Relaxed structures from a DFT study of an O vacancy near the interface of amorphous HfO2 on amorphous In2O3

They can include metastable forms and reference structures, such as a clean host or a free molecule. Learned potentials proposed many of the starting structures, and made any amorphous part.

A periodic cell (Hf40In52O157, charge +2), relaxed in r2SCAN:
249
Lattice="11 0 0 0 11 0 0 0 26.2338" pbc="T T T"
O 9.541 7.128 0.237
Hf 7.698 8.156 0.2
O 5.889 9.454 0.224
O 0.026 4.564 0.404
Hf 5.536 5.486 0.353
O 1.123 0.842 0.533
In 1.816 5.701 0.504
In 9.917 0.266 0.599
O 3.872 6.478 0.612
O 7.783 0.82 0.746
O 2.731 3.669 1.028
O 2.798 9.595 1.119
In 5.773 0.32 1.36
In 0.769 2.906 1.447
In 4.41 8.316 1.511
O 3.814 1.234 1.569
O 6.487 7.225 1.736
In 10.681 8.292 1.765
O 8.658 9.179 1.757
O 9.937 1.955 1.912
In 7.972 2.818 2.047
O 5.583 4.583 2.128
O 1.346 7.147 2.151
In 2.164 0.119 2.4
O 6.105 1.989 2.64
In 4.179 3.029 2.672
O 0.161 10.187 2.864
O 0.966 4.657 2.962
O 8.311 4.7 3.046
O 5.517 9.997 3.117
O 1.367 1.847 3.303
O 4.207 7.391 3.449
In 7.395 9.028 3.37
In 6.517 5.854 3.498
In 10.187 5.27 3.764
In 2.349 6.296 3.768
In 10.29 1.193 3.905
O 8.246 1.835 4.067
O 3.436 4.406 4.188
O 10.244 7.641 4.215
In 6.254 0.891 4.528
O 2.587 10.402 4.466
O 4.278 1.891 4.626
O 7.243 7.43 4.609
In 1.516 3.466 4.696
In 0.698 9.267 4.699
O 10.408 3.154 4.798
In 4.168 8.947 4.865
O 7.685 10.375 4.916
O 2.183 7.899 5.296
In 8.331 3.363 5.513
O 6.32 4.983 5.471
O 1.14 5.437 5.593
O 10.572 10.871 5.621
O 9.181 5.261 5.67
In 4.742 3.632 5.774
In 8.941 7.297 5.867
In 3.109 0.728 6.107
O 6.614 2.331 6.182
O 4.982 10.589 6.153
O 1.712 2.322 6.409
O 4.614 7.85 6.674
In 8.73 10.41 6.677
In 2.514 6.627 6.97
In 10.679 4.863 7.176
O 4.058 5.106 7.212
In 5.861 6.222 7.211
O 7.894 8.495 7.216
O 4.102 2.291 7.431
O 9.588 2.97 7.458
In 0.255 1.454 7.569
O 9.945 6.761 7.777
O 1.837 10.838 7.752
In 5.917 1.446 7.918
In 5.699 9.375 7.862
O 1.55 5.004 8.157
O 7.322 10.932 8.157
O 10.051 10.936 8.314
In 2.96 3.587 8.573
O 7.287 5.207 8.558
O 1.637 7.655 8.575
In 0.493 9.34 8.801
O 6.072 7.635 8.998
O 4.672 10.963 9.036
In 8.306 7.269 9.053
In 8.63 3.468 9.331
O 1.436 2.191 9.361
O 6.574 2.456 9.624
In 2.671 0.421 9.68
O 10.402 4.531 9.724
In 0.925 6.053 9.835
O 9.653 8.842 9.77
In 8.607 10.787 10.005
O 4.03 4.336 10.14
In 6.037 4.525 10.199
O 9.356 1.834 10.577
O 1.404 10.045 10.585
O 6.68 9.962 10.774
In 5.592 0.778 10.888
In 0.294 2.987 11.03
In 5.718 8.014 11.143
O 7.95 7.3 11.151
O 3.572 7.457 11.205
O 3.644 1.26 11.33
O 7.852 4.277 11.271
O 1.653 4.766 11.481
O 0.491 7.182 11.487
O 5.758 5.94 11.729
In 9.694 8.277 11.869
In 3.68 5.466 11.997
In 2.026 8.611 11.973
O 9.05 10.314 12.057
In 8.284 2.606 12.426
O 6.795 1.154 12.468
O 0.968 1.678 12.691
In 7.691 5.869 12.748
O 10.223 3.738 12.78
In 0.235 5.542 13.006
In 3.038 2.298 13.065
O 4.469 3.755 13.096
O 5.862 8.696 13.169
In 10.563 0.054 13.261
O 0.221 9.081 13.307
In 7.244 10.253 13.286
O 9.504 6.802 13.42
O 3.179 9.147 13.581
O 9.313 1.614 13.988
O 7.223 3.529 14.13
O 3.98 6.147 14.14
O 1.594 4.008 14.186
O 3.688 1.069 14.598
Hf 0.141 2.692 14.6
O 6.722 6.064 14.572
Hf 4.569 8.145 14.739
O 8.768 9.325 14.685
Hf 5.42 4.361 14.81
O 0.809 6.503 14.76
In 2.292 10.492 14.88
O 6.935 0.408 15.143
O 0.536 0.597 15.095
Hf 10.474 8.1 15.165
Hf 2.458 5.569 15.539
Hf 7.972 2.261 15.602
O 9.707 3.708 15.609
O 1.246 8.88 15.73
O 6.23 8.483 15.832
O 3.605 3.906 15.902
O 3.924 9.804 16.089
Hf 4.964 0.677 16.201
O 5.933 2.666 16.234
O 9.266 6.587 16.271
O 3.386 7.233 16.337
Hf 7.188 6.881 16.447
Hf 8.113 10.129 16.496
O 9.177 0.89 16.57
O 0.914 2.493 16.577
O 5.729 5.404 16.701
O 10.086 9.43 16.9
Hf 9.431 4.787 17.284
Hf 0.119 0.806 17.4
O 1.766 5.106 17.373
Hf 2.301 8.556 17.411
O 8.074 3.28 17.451
O 6.29 10.774 17.475
O 3.694 1.23 17.617
Hf 2.595 3.167 17.649
O 7.868 8.41 17.758
O 1.575 10.465 17.847
Hf 6.274 4.034 18.001
O 0.685 7.529 18.138
O 7.684 5.656 18.238
O 4.421 3.509 18.542
O 10.636 4.486 18.786
Hf 9.933 8.648 18.809
O 8.508 10.416 18.805
O 1.521 1.716 18.93
O 10.111 1.581 19.033
Hf 6.595 9.703 19.116
O 3.196 9.074 19.215
Hf 2.955 0.191 19.367
Hf 1.234 5.859 19.382
O 5.868 7.863 19.379
O 2.153 3.925 19.639
O 3.179 6.294 19.58
O 9.091 7.208 19.9
O 4.992 10.76 19.885
Hf 0.263 2.956 20.131
O 6.164 4.492 20.079
Hf 7.171 6.423 20.221
O 10.531 9.916 20.235
Hf 8.965 0.62 20.423
Hf 4.115 3.709 20.521
Hf 4.065 7.69 20.521
O 7.232 1.815 20.586
O 0.544 7.428 20.667
O 3.696 1.737 20.765
O 7.209 10.25 21.045
O 0.312 4.926 21.192
O 1.96 10.773 21.192
O 9.609 2.501 21.337
O 8.453 5.142 21.289
Hf 5.644 0.8 21.516
O 5.511 6.657 21.53
Hf 0.875 9.12 21.718
Hf 7.477 3.496 21.833
Hf 9.92 6.537 21.833
O 1.118 2.484 21.99
O 3.22 4.737 22.004
O 7.826 7.596 21.987
O 2.815 8.067 22.047
O 5.395 2.87 22.143
O 9.35 0.125 22.363
O 10.035 8.534 22.631
O 4.288 10.936 22.71
Hf 2.497 1.07 22.811
Hf 8.064 9.562 22.87
Hf 1.334 4.448 23.03
O 6.495 4.772 23.226
O 0.641 6.453 23.246
Hf 10.263 1.786 23.271
Hf 6.543 6.788 23.398
O 6.815 0.309 23.51
O 8.229 2.757 23.507
Hf 4.474 4.393 23.625
O 6.186 8.816 23.629
O 0.842 0.587 23.794
O 3.015 2.822 23.827
O 1.188 9.029 23.799
O 9.18 6.283 23.888
O 10.767 3.657 24.005
O 4.605 6.421 24.009
Hf 2.664 7.316 23.996
O 2.509 5.238 24.534
Hf 5.064 10.303 24.508
Hf 10.49 7.87 24.652
O 8.59 8.995 24.796
O 3.171 0.407 24.857
O 3.565 8.907 24.887
O 9.401 1.113 25.005
Hf 7.478 1.749 25.097
In 9.421 4.752 25.335
O 4.974 3.887 25.54
O 6.889 6.542 25.481
Hf 1.828 10.047 25.541
O 5.522 1.124 25.58
O 1.316 7.426 25.619
In 3.542 2.222 25.872
O 7.89 3.552 26.201
O 10.877 9.504 26.189

A periodic cell (Hf40In52O157, charge +2), relaxed in HSE06:
249
Lattice="11 0 0 0 11 0 0 0 26.2338" pbc="T T T"
Hf 7.669 8.095 0.21
O 5.864 9.416 0.188
O 9.524 7.103 0.263
O 10.984 4.445 0.427
Hf 5.447 5.514 0.366
In 1.779 5.55 0.43
In 9.885 0.206 0.546
O 1.122 0.778 0.549
O 7.775 0.695 0.668
O 3.763 6.46 0.658
O 2.658 3.583 1.066
O 2.716 9.494 1.149
In 5.794 0.284 1.349
In 0.71 2.781 1.518
In 4.412 8.315 1.53
O 3.827 1.19 1.598
O 6.378 7.154 1.661
In 10.718 8.278 1.67
O 8.632 9.119 1.757
O 9.906 1.762 1.948
In 8.04 2.859 2.035
O 5.51 4.564 2.13
O 0.981 6.704 2.304
In 2.18 0.051 2.425
O 6.181 1.958 2.594
In 4.189 2.987 2.671
O 8.303 4.874 2.736
O 0.226 10.021 2.834
O 5.484 9.875 3.012
O 0.536 4.192 3.132
In 10.14 5.603 3.342
O 1.306 1.677 3.392
In 6.518 5.833 3.447
O 4.111 7.392 3.444
In 7.412 9.112 3.389
In 2.376 6.211 3.827
In 10.26 0.95 3.933
O 8.368 2.045 4.03
O 3.319 4.316 4.132
O 10.141 7.608 4.192
In 6.375 1.081 4.543
O 7.221 7.449 4.502
O 2.603 10.39 4.517
O 4.402 1.946 4.642
In 0.697 9.113 4.672
In 1.387 3.342 4.778
O 7.731 10.541 4.837
In 4.159 8.955 4.852
O 2.174 7.84 5.273
O 9.379 5.109 5.386
O 10.576 2.298 5.548
O 6.208 5.142 5.464
O 10.462 10.479 5.544
O 1.253 5.389 5.599
In 8.617 3.221 5.71
In 4.72 3.725 5.763
In 8.825 7.127 5.786
In 3.203 0.767 6.124
O 5.006 10.593 6.119
O 6.777 2.395 6.217
O 1.991 2.49 6.56
O 4.533 7.909 6.7
In 8.715 10.315 6.678
In 2.521 6.692 7.007
In 10.752 5.01 7.095
O 7.809 8.451 7.097
O 4.019 5.176 7.21
In 5.798 6.301 7.252
O 4.291 2.401 7.432
In 0.28 1.614 7.49
O 9.624 3.277 7.675
O 9.745 6.707 7.657
O 1.846 10.964 7.733
In 5.623 9.473 7.863
In 6.046 1.546 7.957
O 7.331 10.928 8.14
O 10.056 0.085 8.242
O 1.523 5.068 8.209
In 2.957 3.614 8.487
O 1.476 7.707 8.499
O 7.207 5.306 8.618
In 0.494 9.49 8.749
O 4.669 0.073 9.023
In 8.24 7.375 9.007
O 6.027 7.76 8.985
O 1.434 2.276 9.375
In 8.684 3.694 9.484
In 2.67 0.526 9.682
O 6.602 2.5 9.699
O 9.633 8.935 9.669
In 0.992 6.104 9.894
O 10.416 4.699 10.037
In 8.62 10.896 9.984
O 3.984 4.385 10.101
In 5.984 4.535 10.216
O 1.437 10.099 10.533
O 9.351 1.935 10.614
O 6.666 10.041 10.77
In 5.584 0.843 10.909
In 0.315 3.032 11.079
O 7.951 7.391 11.101
In 5.676 8.099 11.115
O 3.545 7.513 11.168
O 3.641 1.295 11.363
O 7.786 4.336 11.359
O 0.501 7.269 11.483
O 1.684 4.851 11.564
O 5.734 6.027 11.674
In 9.707 8.341 11.795
In 2.026 8.685 11.947
In 3.686 5.52 11.998
O 9.066 10.355 12.013
O 6.813 1.177 12.476
In 8.278 2.649 12.472
O 0.967 1.696 12.698
In 7.647 6.008 12.705
O 10.237 3.759 12.853
In 0.194 5.589 12.974
In 3.038 2.336 13.102
O 4.479 3.787 13.081
O 5.857 8.723 13.147
In 10.541 0.079 13.275
O 0.214 9.13 13.29
In 7.245 10.276 13.256
O 9.49 6.872 13.362
O 3.169 9.179 13.561
O 9.31 1.618 14.005
O 3.952 6.176 14.121
O 7.203 3.465 14.189
O 1.629 3.974 14.206
O 6.718 6.027 14.541
O 3.676 1.077 14.612
Hf 0.142 2.706 14.604
O 8.756 9.346 14.648
Hf 4.547 8.16 14.723
Hf 5.436 4.336 14.808
O 0.775 6.476 14.752
In 2.281 10.495 14.876
O 0.542 0.608 15.099
Hf 10.455 8.099 15.123
O 6.927 0.389 15.15
Hf 2.452 5.555 15.518
Hf 7.974 2.226 15.638
O 9.695 3.67 15.651
O 1.227 8.876 15.71
O 6.226 8.449 15.795
O 3.621 3.911 15.907
O 3.911 9.797 16.071
Hf 4.96 0.663 16.204
O 9.231 6.549 16.249
O 5.93 2.632 16.278
O 3.367 7.236 16.316
Hf 7.174 6.851 16.433
Hf 8.096 10.089 16.479
O 9.18 0.835 16.581
O 0.918 2.498 16.589
O 5.742 5.369 16.683
O 10.038 9.325 16.872
Hf 9.41 4.768 17.298
Hf 0.129 0.816 17.392
O 1.784 5.098 17.37
Hf 2.271 8.541 17.394
O 8.068 3.252 17.484
O 6.28 10.736 17.47
O 3.683 1.203 17.621
Hf 2.602 3.159 17.642
O 7.82 8.376 17.755
O 1.547 10.444 17.847
Hf 6.264 4.006 18.003
O 0.677 7.505 18.148
O 7.661 5.632 18.243
O 4.418 3.479 18.556
O 10.641 4.464 18.782
Hf 9.905 8.608 18.802
O 8.504 10.365 18.801
O 1.523 1.697 18.926
O 10.114 1.542 19.034
Hf 6.585 9.664 19.107
O 3.183 9.045 19.196
Hf 2.944 0.161 19.361
Hf 1.234 5.832 19.374
O 5.854 7.834 19.41
O 2.151 3.902 19.638
O 3.168 6.273 19.602
O 9.065 7.18 19.909
O 4.982 10.717 19.889
Hf 0.259 2.924 20.122
O 6.153 4.453 20.089
Hf 7.151 6.385 20.239
O 10.518 9.864 20.236
Hf 8.967 0.568 20.419
Hf 4.108 3.669 20.529
Hf 4.045 7.676 20.529
O 7.232 1.768 20.607
O 0.525 7.381 20.676
O 3.689 1.694 20.769
O 7.205 10.204 21.038
O 0.302 4.879 21.193
O 1.952 10.722 21.191
O 9.622 2.434 21.331
O 8.443 5.094 21.284
Hf 5.643 0.75 21.514
O 5.479 6.624 21.54
Hf 0.857 9.073 21.728
Hf 7.457 3.457 21.839
Hf 9.91 6.486 21.831
O 1.125 2.443 21.979
O 3.218 4.683 22.023
O 7.812 7.525 22.016
O 5.385 2.821 22.146
O 2.794 8.03 22.066
O 9.34 0.063 22.355
O 10.019 8.472 22.636
O 4.281 10.907 22.715
Hf 2.504 1.033 22.795
Hf 8.045 9.505 22.866
Hf 1.33 4.396 23.01
Hf 10.267 1.724 23.249
O 6.465 4.733 23.222
O 0.656 6.409 23.238
Hf 6.482 6.755 23.405
O 6.804 0.25 23.511
O 8.231 2.71 23.497
Hf 4.459 4.332 23.646
O 6.147 8.781 23.596
O 0.853 0.521 23.77
O 3.01 2.772 23.841
O 1.157 8.954 23.827
O 9.227 6.191 23.91
O 10.785 3.584 23.995
O 4.563 6.367 24.049
Hf 2.62 7.272 24.015
O 2.478 5.18 24.542
Hf 5.047 10.26 24.515
Hf 10.461 7.796 24.651
O 8.55 8.899 24.781
O 3.168 0.374 24.871
O 3.521 8.878 24.892
O 9.409 1.056 24.969
Hf 7.473 1.671 25.081
In 9.429 4.629 25.302
O 6.854 6.491 25.466
Hf 1.813 10.032 25.531
O 5.504 1.093 25.577
O 4.925 3.868 25.575
O 1.258 7.333 25.672
In 3.527 2.179 25.893
O 10.852 9.472 26.145
O 7.94 3.435 26.185

A periodic cell (Hf40In52O157, charge +1, net moment 1 μB), relaxed in HSE06:
249
Lattice="11 0 0 0 11 0 0 0 26.2338" pbc="T T T"
Hf 7.715 8.09 0.238
Hf 5.622 5.431 0.333
O 9.523 7.153 0.315
O 5.768 9.433 0.311
O 10.951 4.489 0.378
In 1.798 5.578 0.465
O 3.902 6.367 0.464
O 0.994 0.822 0.583
In 9.787 0.187 0.671
O 7.679 0.846 0.758
O 2.653 3.609 1.007
O 2.701 9.657 1.103
In 4.171 8.236 1.263
In 5.662 0.319 1.402
In 0.673 2.85 1.446
O 3.722 1.246 1.605
O 6.517 7.07 1.575
O 8.633 9.345 1.677
In 10.782 8.239 1.818
O 9.831 1.908 1.984
In 7.87 2.83 2.031
O 1.544 7.094 2.007
O 5.506 4.604 2.143
In 2.064 0.133 2.441
O 6.033 2.002 2.625
In 4.136 3.065 2.677
O 0.876 4.611 2.891
O 0.272 10.006 2.989
O 8.128 4.685 3.148
O 1.226 1.855 3.349
O 4.282 7.47 3.299
O 5.576 10.21 3.304
In 6.252 6.1 3.441
In 7.487 9.342 3.352
In 10.085 5.269 3.607
In 2.334 6.373 3.732
O 10.136 7.373 3.712
In 10.155 1.444 4.06
O 8.144 2.046 4.095
O 3.364 4.528 4.149
O 7.206 7.656 4.413
O 2.694 10.511 4.536
In 6.24 1.036 4.596
O 4.235 2.088 4.635
In 1.478 3.543 4.643
In 4.26 9.041 4.745
O 10.319 3.411 4.917
In 0.812 9.496 4.946
O 7.859 10.582 4.933
In 7.988 3.796 5.238
O 2.298 7.943 5.24
O 6.18 5.212 5.391
O 1.082 5.544 5.502
In 8.989 7.524 5.474
O 10.632 0.221 5.699
O 9.081 5.508 5.671
In 4.639 3.818 5.804
In 3.162 0.898 6.147
O 6.544 2.61 6.163
O 5.111 10.976 6.251
O 1.715 2.444 6.373
O 4.922 8.181 6.517
In 8.859 10.48 6.727
In 10.595 4.775 6.937
In 2.295 6.623 6.92
O 8.322 8.479 7.131
O 3.979 5.364 7.176
In 5.805 6.415 7.221
O 4.115 2.507 7.474
In 0.31 1.537 7.603
O 9.708 2.992 7.639
O 1.909 10.947 7.749
In 5.954 1.576 7.854
In 5.705 9.595 7.882
O 1.413 4.96 8.111
O 7.369 10.994 8.127
O 10.002 6.342 8.228
O 10.123 0.003 8.384
O 7.167 5.337 8.498
O 1.556 7.695 8.5
In 2.902 3.695 8.646
In 0.53 9.426 8.786
O 6.151 7.84 8.923
O 4.707 0.128 9.048
In 8.326 7.284 8.986
O 1.495 2.214 9.42
In 8.762 3.426 9.457
O 6.651 2.496 9.593
In 0.552 6.087 9.647
In 2.719 0.482 9.719
O 9.693 8.859 9.756
In 8.629 10.786 10.038
O 4.094 4.364 10.119
In 6.095 4.556 10.141
O 10.412 4.42 10.194
O 1.501 10.036 10.549
O 9.367 1.762 10.695
O 6.673 10.034 10.761
In 5.636 0.884 10.889
O 7.964 7.332 11.105
In 5.758 8.06 11.105
In 0.405 2.901 11.174
O 3.657 7.491 11.188
O 7.834 4.254 11.325
O 3.682 1.293 11.388
O 0.538 7.134 11.421
O 1.752 4.675 11.612
O 5.784 5.974 11.665
In 9.739 8.248 11.824
In 3.713 5.47 11.949
In 2.059 8.565 11.906
O 9.043 10.246 12.089
O 6.825 1.16 12.49
In 8.325 2.603 12.496
In 7.684 5.918 12.692
O 0.988 1.568 12.765
O 10.267 3.667 12.937
In 0.257 5.493 12.92
In 3.06 2.325 13.129
O 4.522 3.749 13.1
O 5.871 8.694 13.156
O 0.236 9.029 13.282
In 7.237 10.248 13.273
In 10.524 10.976 13.33
O 9.53 6.767 13.36
O 3.159 9.098 13.559
O 9.309 1.535 14.044
O 3.98 6.122 14.121
O 7.239 3.435 14.208
O 1.667 3.861 14.254
O 6.75 5.994 14.538
O 3.682 1.026 14.624
Hf 0.153 2.624 14.636
O 0.808 6.402 14.717
Hf 4.557 8.101 14.703
O 8.785 9.26 14.695
Hf 5.46 4.305 14.802
In 2.287 10.442 14.845
O 0.534 0.519 15.148
Hf 10.48 8.012 15.133
O 6.933 0.33 15.163
Hf 2.473 5.499 15.509
Hf 7.978 2.177 15.655
O 9.707 3.595 15.688
O 1.234 8.82 15.71
O 6.216 8.403 15.812
O 3.65 3.869 15.929
O 3.899 9.748 16.076
Hf 4.96 0.613 16.211
O 5.938 2.581 16.283
O 9.258 6.504 16.254
O 3.377 7.181 16.314
Hf 7.189 6.821 16.427
Hf 8.119 10.038 16.499
O 9.173 0.795 16.617
O 0.925 2.423 16.62
O 5.758 5.343 16.684
O 10.073 9.322 16.918
Hf 9.412 4.72 17.299
Hf 0.122 0.745 17.419
O 1.775 5.044 17.357
Hf 2.299 8.506 17.379
O 8.062 3.213 17.502
O 6.285 10.694 17.484
O 3.687 1.156 17.635
Hf 2.602 3.116 17.642
O 7.847 8.341 17.759
O 1.55 10.394 17.878
Hf 6.263 3.973 17.999
O 0.692 7.462 18.122
O 7.668 5.601 18.244
O 4.423 3.433 18.561
O 10.638 4.428 18.783
Hf 9.944 8.582 18.831
O 8.507 10.332 18.84
O 1.521 1.652 18.956
O 10.107 1.518 19.062
Hf 6.592 9.645 19.126
O 3.201 9.026 19.188
Hf 2.945 0.133 19.372
Hf 1.229 5.8 19.353
O 5.855 7.817 19.388
O 2.151 3.87 19.628
O 3.157 6.259 19.57
O 9.054 7.168 19.92
O 4.987 10.696 19.914
Hf 0.257 2.896 20.134
O 6.161 4.426 20.086
Hf 7.155 6.366 20.218
O 10.523 9.869 20.261
Hf 8.962 0.555 20.447
Hf 4.112 3.637 20.526
Hf 4.036 7.655 20.506
O 7.228 1.76 20.633
O 0.495 7.39 20.626
O 3.691 1.67 20.789
O 7.197 10.206 21.071
O 0.297 4.868 21.176
O 1.948 10.709 21.216
O 8.439 5.095 21.302
O 9.609 2.427 21.367
Hf 5.639 0.741 21.535
O 5.479 6.609 21.49
Hf 0.856 9.055 21.727
Hf 9.916 6.487 21.836
Hf 7.453 3.459 21.853
O 1.113 2.425 21.986
O 3.205 4.67 21.985
O 7.799 7.541 22.023
O 2.788 8.043 22.039
O 5.385 2.82 22.154
O 9.331 0.066 22.397
O 10.016 8.469 22.642
O 4.273 10.906 22.744
Hf 2.486 1.03 22.807
Hf 8.045 9.506 22.893
Hf 1.331 4.396 22.994
O 6.453 4.756 23.208
O 0.698 6.426 23.16
Hf 10.235 1.724 23.304
Hf 6.434 6.785 23.368
O 6.794 0.284 23.553
O 8.222 2.757 23.551
Hf 4.439 4.354 23.623
O 6.138 8.813 23.632
O 0.83 0.548 23.828
O 3.001 2.781 23.816
O 1.147 8.99 23.824
O 9.29 6.206 23.923
O 4.522 6.4 23.928
O 10.78 3.589 23.986
Hf 2.599 7.271 23.995
O 2.486 5.175 24.509
Hf 5.011 10.271 24.547
Hf 10.462 7.823 24.683
O 8.563 8.939 24.798
O 3.135 0.406 24.87
O 3.494 8.878 24.945
O 9.354 1.085 25.056
Hf 7.419 1.706 25.107
In 9.395 4.62 25.269
O 6.886 6.535 25.383
O 4.967 3.836 25.52
Hf 1.734 10.101 25.522
O 5.464 1.084 25.6
O 1.243 7.29 25.596
In 3.525 2.214 25.876
O 7.806 3.577 26.213
O 10.853 9.47 26.221

A periodic cell (Hf40In52O157, charge +1, net moment 1 μB), relaxed in HSE06:
249
Lattice="11 0 0 0 11 0 0 0 26.2338" pbc="T T T"
O 10.795 9.474 0.001
Hf 5.348 5.569 0.259
Hf 7.645 8.165 0.277
O 5.721 9.491 0.276
O 10.852 4.424 0.359
O 9.427 7.197 0.382
In 9.711 0.188 0.608
O 0.984 0.795 0.559
In 1.628 5.539 0.618
O 3.624 6.463 0.593
O 7.659 0.812 0.657
O 2.63 3.572 1.022
O 2.562 9.605 1.118
In 4.175 8.341 1.314
In 5.739 0.333 1.431
In 0.618 2.738 1.413
O 3.743 1.198 1.632
O 6.284 7.255 1.611
O 8.551 9.406 1.72
In 7.917 2.915 1.948
In 10.585 8.434 1.909
O 9.786 1.81 1.967
O 5.429 4.732 2.072
O 0.899 6.854 2.318
In 2.084 0.104 2.48
O 6.057 2.12 2.508
In 4.145 3.129 2.63
O 0.739 4.335 2.794
O 8.284 4.857 2.999
In 10.215 5.612 3.218
O 0.332 9.974 3.163
In 6.51 6.096 3.309
O 3.85 7.848 3.321
O 5.866 10.308 3.338
O 1.146 1.735 3.391
O 9.406 7.631 3.697
In 7.761 9.152 3.66
In 2.247 6.598 3.937
O 8.148 2.244 3.97
In 10.051 1.355 4.083
O 3.143 4.694 4.276
In 6.359 1.166 4.522
O 4.29 2.266 4.566
In 1.382 3.482 4.568
O 6.469 7.819 4.645
O 2.855 10.578 4.585
In 4.582 9.22 4.763
O 8.229 10.796 4.799
O 10.316 3.321 5.125
O 6.26 5.143 5.114
O 0.354 5.9 5.09
In 1.017 9.691 5.147
In 8.123 3.899 5.209
O 2.112 7.939 5.556
O 10.748 0.296 5.782
In 4.659 3.983 5.761
In 9.903 7.351 5.827
In 3.319 1.015 6.135
O 6.678 2.665 6.128
O 8.759 5.61 6.096
O 5.289 0.099 6.156
O 1.82 2.538 6.374
In 6.222 6.783 6.577
O 4.652 8.438 6.747
In 8.944 10.457 6.714
In 10.636 4.73 6.88
O 8.526 8.449 6.88
O 4.429 5.641 7.061
In 2.965 7.084 7.256
O 4.226 2.64 7.403
In 0.38 1.542 7.549
O 1.958 10.975 7.715
In 6.06 1.636 7.777
O 9.911 3.01 7.794
O 1.651 5.159 7.851
O 10.304 6.551 8.036
O 7.46 0.005 8.115
In 5.784 9.61 8.177
O 10.189 0.004 8.403
O 6.452 7.636 8.523
In 2.91 3.709 8.565
O 7.629 5.12 8.748
O 1.832 7.827 8.772
In 0.565 9.436 8.807
O 4.665 0.261 8.935
In 8.468 7.152 8.913
O 1.549 2.276 9.404
In 8.842 3.55 9.495
In 0.758 6.119 9.549
O 6.613 2.433 9.624
In 2.709 0.518 9.714
O 9.715 8.817 9.704
O 4.121 4.434 10.018
In 8.686 10.807 9.984
In 6.14 4.548 10.051
O 10.532 4.573 10.2
O 6.469 9.857 10.357
O 1.473 10.106 10.596
O 9.428 1.799 10.69
In 5.626 0.853 10.806
In 0.425 2.933 11.148
O 7.983 7.305 11.079
O 3.733 7.477 11.166
In 5.824 7.992 11.159
O 3.697 1.244 11.405
O 7.834 4.182 11.403
O 0.602 7.13 11.381
O 1.83 4.646 11.628
O 5.828 5.926 11.638
In 9.772 8.211 11.771
In 2.113 8.56 11.834
In 3.773 5.431 11.921
O 9.011 10.198 12.018
O 6.9 0.956 12.355
In 8.308 2.512 12.478
O 0.997 1.563 12.729
In 7.743 5.857 12.671
O 10.298 3.66 12.923
In 0.293 5.491 12.865
In 3.07 2.3 13.128
O 4.544 3.715 13.089
O 5.89 8.703 13.154
In 10.562 10.979 13.222
O 9.568 6.757 13.331
O 0.216 9.024 13.267
In 7.3 10.186 13.385
O 3.148 9.06 13.539
O 9.315 1.481 14.017
O 4.015 6.094 14.121
O 7.204 3.301 14.194
O 1.695 3.815 14.259
O 6.821 5.899 14.529
O 3.69 0.994 14.626
Hf 0.158 2.604 14.611
O 0.827 6.37 14.695
Hf 4.539 8.076 14.705
O 8.768 9.211 14.72
Hf 5.48 4.257 14.795
In 2.28 10.408 14.826
O 0.539 0.499 15.11
Hf 10.492 7.98 15.108
O 6.942 0.306 15.186
Hf 2.487 5.463 15.497
Hf 7.99 2.14 15.672
O 9.699 3.553 15.68
O 1.232 8.789 15.713
O 6.208 8.341 15.79
O 3.668 3.835 15.929
O 3.89 9.717 16.072
Hf 4.953 0.589 16.222
O 9.274 6.469 16.25
O 5.949 2.543 16.315
O 3.375 7.158 16.305
Hf 7.203 6.777 16.413
Hf 8.128 10.002 16.537
O 9.19 0.753 16.618
O 0.932 2.401 16.609
O 5.77 5.309 16.674
O 10.069 9.265 16.932
Hf 9.416 4.689 17.297
Hf 0.139 0.723 17.402
O 1.799 5.026 17.357
Hf 2.303 8.479 17.386
O 8.069 3.183 17.515
O 6.272 10.639 17.483
O 3.687 1.127 17.643
Hf 2.609 3.091 17.638
O 7.816 8.295 17.769
O 1.556 10.363 17.878
Hf 6.268 3.95 18.006
O 0.704 7.437 18.154
O 7.672 5.573 18.254
O 4.426 3.412 18.568
O 10.648 4.402 18.776
O 8.494 10.291 18.832
O 1.525 1.624 18.95
Hf 9.952 8.548 18.853
O 10.115 1.476 19.045
Hf 6.572 9.6 19.133
O 3.19 8.977 19.216
Hf 2.937 0.094 19.384
Hf 1.232 5.776 19.372
O 5.828 7.781 19.451
O 2.149 3.841 19.629
O 3.158 6.219 19.633
O 9.042 7.144 19.939
O 4.975 10.669 19.911
Hf 0.257 2.866 20.121
O 6.147 4.422 20.102
Hf 7.135 6.349 20.251
O 10.509 9.837 20.283
Hf 8.953 0.525 20.428
Hf 4.097 3.615 20.53
O 7.214 1.733 20.616
Hf 4.013 7.623 20.584
O 0.488 7.376 20.665
O 3.674 1.643 20.795
O 7.184 10.172 21.061
O 0.297 4.856 21.171
O 1.943 10.659 21.223
O 9.608 2.395 21.333
O 8.43 5.075 21.322
Hf 5.631 0.711 21.535
O 5.454 6.587 21.586
Hf 7.433 3.435 21.835
Hf 0.838 9.028 21.782
Hf 9.895 6.475 21.858
O 1.111 2.401 21.975
O 3.208 4.654 21.999
O 7.783 7.519 22.035
O 2.76 7.976 22.131
O 5.377 2.792 22.154
O 9.302 0.041 22.377
O 9.988 8.452 22.683
O 4.25 10.871 22.729
Hf 2.485 1.01 22.8
Hf 8.016 9.487 22.891
Hf 1.319 4.383 22.994
O 6.448 4.718 23.235
O 0.614 6.375 23.223
Hf 10.231 1.689 23.263
Hf 6.48 6.741 23.44
O 6.762 0.255 23.509
O 8.228 2.738 23.51
Hf 4.426 4.32 23.637
O 6.112 8.775 23.644
O 0.815 0.487 23.783
O 3.005 2.746 23.826
O 9.168 6.209 23.945
O 1.104 8.913 23.897
O 10.769 3.553 23.956
Hf 2.561 7.226 24.111
O 4.571 6.336 24.157
O 2.467 5.145 24.502
Hf 4.98 10.252 24.547
Hf 10.397 7.79 24.748
O 8.504 8.941 24.822
O 3.11 0.378 24.866
O 9.341 1.057 24.99
O 3.462 8.858 24.986
Hf 7.389 1.684 25.059
In 9.351 4.554 25.189
O 6.838 6.548 25.488
Hf 1.691 10.105 25.535
O 5.437 1.091 25.56
O 4.913 3.853 25.559
O 1.157 7.211 25.683
In 3.525 2.173 25.898
O 7.836 3.492 26.143
